Relaxed structures from a DFT study of the etch step (*Si)2(*SiCl)SiCl + H(g) → (*Si)2SiHCl + *SiCl• (H• breaking the Si-Si dimer bond) on Si(100)-(2×1), with one Cl on each dimer atom

They can include metastable forms and reference structures, such as a clean host or a free molecule. Learned potentials proposed many of the starting structures, and made any amorphous part.

A slab (Cl8H17Si56, net moment 1 μB), relaxed in r2SCAN+rVV10 with the first 32 atoms held:
81
Lattice="10.8715 0 0 0 10.8715 0 0 0 25" pbc="T T F"
H 0.805 0.805 6.004
H 6.24 0.804 6
H 1.913 1.913 6.004
H 7.35 1.914 6
H 3.523 3.523 6.004
H 8.958 3.522 6
H 4.63 4.63 6.004
H 10.068 4.632 6
H 0.804 6.24 6
H 6.241 6.241 6.004
H 1.914 7.35 6
H 7.348 7.348 6.004
H 3.522 8.958 6
H 8.959 8.959 6.004
H 4.632 10.068 6
H 10.066 10.066 6.004
Si 0 0 6.927
Si 5.436 0 6.927
Si 2.718 2.718 6.927
Si 8.154 2.718 6.927
Si 0 5.436 6.927
Si 5.436 5.436 6.927
Si 2.718 8.154 6.927
Si 8.154 8.154 6.927
Si 4.077 1.359 8.286
Si 9.513 1.359 8.286
Si 1.359 4.077 8.286
Si 6.795 4.077 8.286
Si 4.077 6.795 8.286
Si 9.513 6.795 8.286
Si 1.359 9.513 8.286
Si 6.795 9.513 8.286
Si 8.132 0.022 9.643
Si 5.457 2.696 9.643
Si 10.849 2.74 9.642
Si 8.175 5.414 9.643
Si 2.696 5.458 9.643
Si 0.022 8.132 9.643
Si 5.414 8.175 9.643
Si 2.74 10.85 9.643
Si 1.358 1.359 10.921
Si 4.077 4.077 10.922
Si 6.794 6.794 10.922
Si 9.513 9.513 10.921
Si 6.795 1.359 11.077
Si 9.512 4.077 11.077
Si 1.359 6.795 11.077
Si 4.077 9.512 11.077
Si 0 0 12.244
Si 2.717 2.718 12.242
Si 5.435 5.436 12.246
Si 8.154 8.154 12.242
Si 5.435 0 12.474
Si 8.153 2.718 12.474
Si 0 5.436 12.474
Si 2.718 8.153 12.474
Si 9.578 1.294 13.724
Si 4.01 1.425 13.723
Si 1.425 4.011 13.724
Si 6.729 4.142 13.726
Si 4.142 6.729 13.727
Si 9.446 6.861 13.723
Si 6.86 9.447 13.723
Si 1.293 9.578 13.724
Si 2.214 0.503 14.937
Si 0.503 2.214 14.937
Si 4.931 3.22 14.938
Si 3.22 4.931 14.939
Si 7.651 5.94 14.938
Si 5.939 7.651 14.938
Si 10.368 8.657 14.937
Si 8.657 10.368 14.937
Cl 2.71 0.007 16.872
Cl 0.008 2.709 16.873
Cl 5.431 2.706 16.868
Cl 2.708 5.429 16.87
Cl 8.164 5.441 16.868
Cl 5.441 8.163 16.869
Cl 10.864 8.161 16.872
Cl 8.162 10.865 16.872
H 5.447 5.444 18.404

A slab (Cl8H17Si56, net moment 1 μB), relaxed in r2SCAN+rVV10 with the first 32 atoms held:
81
Lattice="10.8715 0 0 0 10.8715 0 0 0 25" pbc="T T F"
H 0.805 0.805 6.004
H 6.24 0.804 6
H 1.913 1.913 6.004
H 7.35 1.914 6
H 3.523 3.523 6.004
H 8.958 3.522 6
H 4.63 4.63 6.004
H 10.068 4.632 6
H 0.804 6.24 6
H 6.241 6.241 6.004
H 1.914 7.35 6
H 7.348 7.348 6.004
H 3.522 8.958 6
H 8.959 8.959 6.004
H 4.632 10.068 6
H 10.066 10.066 6.004
Si 0 0 6.927
Si 5.436 0 6.927
Si 2.718 2.718 6.927
Si 8.154 2.718 6.927
Si 0 5.436 6.927
Si 5.436 5.436 6.927
Si 2.718 8.154 6.927
Si 8.154 8.154 6.927
Si 4.077 1.359 8.286
Si 9.513 1.359 8.286
Si 1.359 4.077 8.286
Si 6.795 4.077 8.286
Si 4.077 6.795 8.286
Si 9.513 6.795 8.286
Si 1.359 9.513 8.286
Si 6.795 9.513 8.286
Si 8.126 0.023 9.638
Si 5.457 2.694 9.644
Si 10.86 2.734 9.638
Si 8.172 5.416 9.641
Si 2.7 5.451 9.64
Si 0.023 8.129 9.643
Si 5.408 8.186 9.649
Si 2.738 10.853 9.647
Si 1.362 1.36 10.934
Si 4.072 4.066 10.926
Si 6.786 6.794 10.919
Si 9.503 9.511 10.91
Si 6.796 1.361 11.08
Si 9.525 4.079 11.057
Si 1.365 6.785 11.072
Si 4.077 9.532 11.096
Si 5.434 5.417 12.245
Si 8.142 8.158 12.236
Si 10.861 10.862 12.233
Si 2.716 2.723 12.267
Si 5.439 0.027 12.508
Si 8.181 2.712 12.452
Si 10.869 5.432 12.468
Si 2.726 8.137 12.47
Si 9.58 1.287 13.723
Si 1.409 4.011 13.74
Si 6.81 4.181 13.655
Si 4.163 6.719 13.725
Si 9.441 6.862 13.704
Si 6.855 9.445 13.731
Si 1.258 9.53 13.694
Si 3.982 1.434 13.766
Si 2.18 0.427 14.896
Si 0.508 2.184 14.944
Si 7.672 5.939 14.936
Si 5.956 7.637 14.946
Si 10.34 8.653 14.935
Si 8.648 10.368 14.932
Si 3.145 5.024 14.988
Si 4.281 3 15.524
H 3.285 2.558 16.543
Cl 6.047 2.934 16.588
Cl 2.457 5.778 16.784
Cl 2.699 10.679 16.797
Cl 0.027 2.658 16.89
Cl 8.28 5.513 16.855
Cl 5.473 8.101 16.892
Cl 10.786 8.227 16.895
Cl 8.165 10.841 16.876

A slab (Cl8H17Si56, net moment 1 μB), relaxed in r2SCAN+rVV10 with the first 32 atoms held:
81
Lattice="10.8715 0 0 0 10.8715 0 0 0 25" pbc="T T F"
H 0.805 0.805 6.004
H 6.24 0.804 6
H 1.913 1.913 6.004
H 7.35 1.914 6
H 3.523 3.523 6.004
H 8.958 3.522 6
H 4.63 4.63 6.004
H 10.068 4.632 6
H 0.804 6.24 6
H 6.241 6.241 6.004
H 7.348 7.348 6.004
H 1.914 7.35 6
H 3.522 8.958 6
H 8.959 8.959 6.004
H 4.632 10.068 6
H 10.066 10.066 6.004
Si 0 0 6.927
Si 5.436 0 6.927
Si 2.718 2.718 6.927
Si 8.154 2.718 6.927
Si 0 5.436 6.927
Si 5.436 5.436 6.927
Si 2.718 8.154 6.927
Si 8.154 8.154 6.927
Si 4.077 1.359 8.286
Si 9.513 1.359 8.286
Si 1.359 4.077 8.286
Si 6.795 4.077 8.286
Si 4.077 6.795 8.286
Si 9.513 6.795 8.286
Si 1.359 9.513 8.286
Si 6.795 9.513 8.286
Si 8.133 0.022 9.646
Si 5.46 2.694 9.644
Si 10.861 2.735 9.639
Si 8.162 5.421 9.642
Si 2.694 5.46 9.645
Si 0.021 8.133 9.644
Si 5.42 8.164 9.638
Si 2.733 10.864 9.643
Si 4.078 4.076 10.922
Si 9.512 9.513 10.929
Si 1.371 1.378 10.95
Si 9.512 4.075 11.042
Si 6.776 6.782 10.95
Si 4.079 9.513 11.042
Si 6.796 1.358 11.082
Si 1.356 6.798 11.08
Si 0.005 0.002 12.253
Si 2.743 2.743 12.283
Si 5.411 5.41 12.283
Si 8.151 8.149 12.252
Si 10.85 5.422 12.448
Si 2.732 8.175 12.448
Si 8.18 2.721 12.453
Si 5.432 10.846 12.453
Si 9.58 1.297 13.73
Si 4.017 1.385 13.72
Si 1.404 4.024 13.727
Si 6.769 4.136 13.72
Si 4.128 6.749 13.727
Si 9.448 6.85 13.727
Si 6.857 9.445 13.73
Si 1.303 9.577 13.727
Si 2.208 0.507 14.95
Si 0.498 2.224 14.949
Si 7.647 5.945 14.95
Si 5.93 7.655 14.949
Si 10.369 8.656 14.926
Si 8.664 10.361 14.934
Si 5.179 2.974 14.951
Si 2.565 5.588 15.042
H 1.544 6.608 15.398
Cl 5.848 2.305 16.768
Cl 2.706 0.03 16.89
Cl 10.864 2.743 16.877
Cl 3.265 4.888 16.854
Cl 8.124 5.448 16.89
Cl 5.41 8.16 16.877
Cl 10.794 8.229 16.9
Cl 8.26 10.765 16.911

A slab (Cl8H17Si56, net moment 1 μB), relaxed in r2SCAN+rVV10 with the first 32 atoms held:
81
Lattice="10.8715 0 0 0 10.8715 0 0 0 25" pbc="T T F"
H 0.805 0.805 6.004
H 6.24 0.804 6
H 1.913 1.913 6.004
H 7.35 1.914 6
H 3.523 3.523 6.004
H 8.958 3.522 6
H 4.63 4.63 6.004
H 10.068 4.632 6
H 0.804 6.24 6
H 6.241 6.241 6.004
H 1.914 7.35 6
H 7.348 7.348 6.004
H 3.522 8.958 6
H 8.959 8.959 6.004
H 4.632 10.068 6
H 10.066 10.066 6.004
Si 0 0 6.927
Si 5.436 0 6.927
Si 2.718 2.718 6.927
Si 8.154 2.718 6.927
Si 0 5.436 6.927
Si 5.436 5.436 6.927
Si 2.718 8.154 6.927
Si 8.154 8.154 6.927
Si 4.077 1.359 8.286
Si 9.513 1.359 8.286
Si 1.359 4.077 8.286
Si 6.795 4.077 8.286
Si 4.077 6.795 8.286
Si 9.513 6.795 8.286
Si 1.359 9.513 8.286
Si 6.795 9.513 8.286
Si 8.133 0.021 9.644
Si 5.459 2.694 9.644
Si 10.864 2.735 9.64
Si 8.161 5.419 9.64
Si 2.694 5.459 9.644
Si 0.021 8.133 9.644
Si 5.419 8.161 9.64
Si 2.735 10.864 9.64
Si 4.077 4.077 10.923
Si 9.513 9.513 10.929
Si 1.374 1.374 10.954
Si 9.513 4.077 11.039
Si 6.779 6.779 10.954
Si 4.076 9.512 11.039
Si 6.796 1.358 11.08
Si 1.357 6.796 11.08
Si 0.003 0.003 12.254
Si 2.745 2.745 12.287
Si 5.408 5.408 12.287
Si 8.151 8.151 12.254
Si 8.182 2.722 12.446
Si 10.843 5.432 12.446
Si 2.721 8.182 12.447
Si 5.432 10.843 12.446
Si 9.578 1.301 13.728
Si 4.028 1.374 13.719
Si 1.374 4.028 13.718
Si 6.779 4.125 13.719
Si 4.125 6.779 13.718
Si 9.447 6.853 13.73
Si 6.852 9.447 13.728
Si 1.3 9.578 13.73
Si 2.215 0.501 14.947
Si 0.501 2.216 14.947
Si 7.652 5.938 14.947
Si 5.938 7.653 14.947
Si 10.362 8.663 14.925
Si 8.66 10.365 14.923
Si 5.258 2.895 14.99
Si 2.893 5.261 14.992
H 4.073 4.08 15.31
Cl 5.951 2.203 16.788
Cl 2.187 5.966 16.78
Cl 2.715 0.022 16.888
Cl 0.022 2.716 16.887
Cl 8.132 5.438 16.888
Cl 5.438 8.131 16.888
Cl 10.729 8.296 16.915
Cl 8.285 10.739 16.91

A slab (Cl8H17Si56), relaxed in r2SCAN+rVV10 with the first 32 atoms held:
81
Lattice="10.8715 0 0 0 10.8715 0 0 0 25" pbc="T T F"
H 0.805 0.805 6.004
H 6.24 0.804 6
H 1.913 1.913 6.004
H 7.35 1.914 6
H 3.523 3.523 6.004
H 8.958 3.522 6
H 4.63 4.63 6.004
H 10.068 4.632 6
H 0.804 6.24 6
H 6.241 6.241 6.004
H 1.914 7.35 6
H 7.348 7.348 6.004
H 3.522 8.958 6
H 8.959 8.959 6.004
H 4.632 10.068 6
H 10.066 10.066 6.004
Si 0 0 6.927
Si 5.436 0 6.927
Si 2.718 2.718 6.927
Si 8.154 2.718 6.927
Si 0 5.436 6.927
Si 5.436 5.436 6.927
Si 2.718 8.154 6.927
Si 8.154 8.154 6.927
Si 4.077 1.359 8.286
Si 9.513 1.359 8.286
Si 1.359 4.077 8.286
Si 6.795 4.077 8.286
Si 4.077 6.795 8.286
Si 9.513 6.795 8.286
Si 1.359 9.513 8.286
Si 6.795 9.513 8.286
Si 8.136 0.017 9.644
Si 5.464 2.69 9.638
Si 10.86 2.731 9.633
Si 8.162 5.419 9.641
Si 2.692 5.462 9.634
Si 0.014 8.139 9.642
Si 5.423 8.165 9.633
Si 2.734 10.864 9.641
Si 1.363 1.371 10.943
Si 4.077 4.076 10.897
Si 6.783 6.79 10.943
Si 9.511 9.514 10.942
Si 9.505 4.059 11.04
Si 4.094 9.52 11.04
Si 6.798 1.355 11.078
Si 1.355 6.799 11.066
Si 2.732 2.744 12.23
Si 5.41 5.422 12.231
Si 0 0.013 12.252
Si 8.14 8.154 12.252
Si 10.844 5.428 12.417
Si 2.725 8.182 12.417
Si 8.176 2.696 12.46
Si 5.457 10.85 12.459
Si 3.972 1.373 13.671
Si 1.367 3.991 13.669
Si 6.781 4.181 13.671
Si 4.162 6.787 13.668
Si 9.442 6.837 13.695
Si 1.316 9.584 13.695
Si 9.577 1.276 13.763
Si 6.877 9.448 13.763
Si 2.195 0.505 14.923
Si 0.507 2.211 14.925
Si 5.357 2.796 14.863
Si 2.716 5.438 14.886
Si 7.649 5.959 14.924
Si 5.943 7.647 14.924
Si 10.427 8.598 14.866
Si 8.731 10.294 14.954
H 2.047 6.106 16.028
Cl 4.026 4.128 16.155
Cl 6.283 1.871 16.422
Cl 0.096 8.056 16.789
Cl 2.76 0.043 16.856
Cl 0.064 2.804 16.857
Cl 8.11 5.394 16.857
Cl 5.349 8.089 16.857
Cl 8.489 10.535 16.994
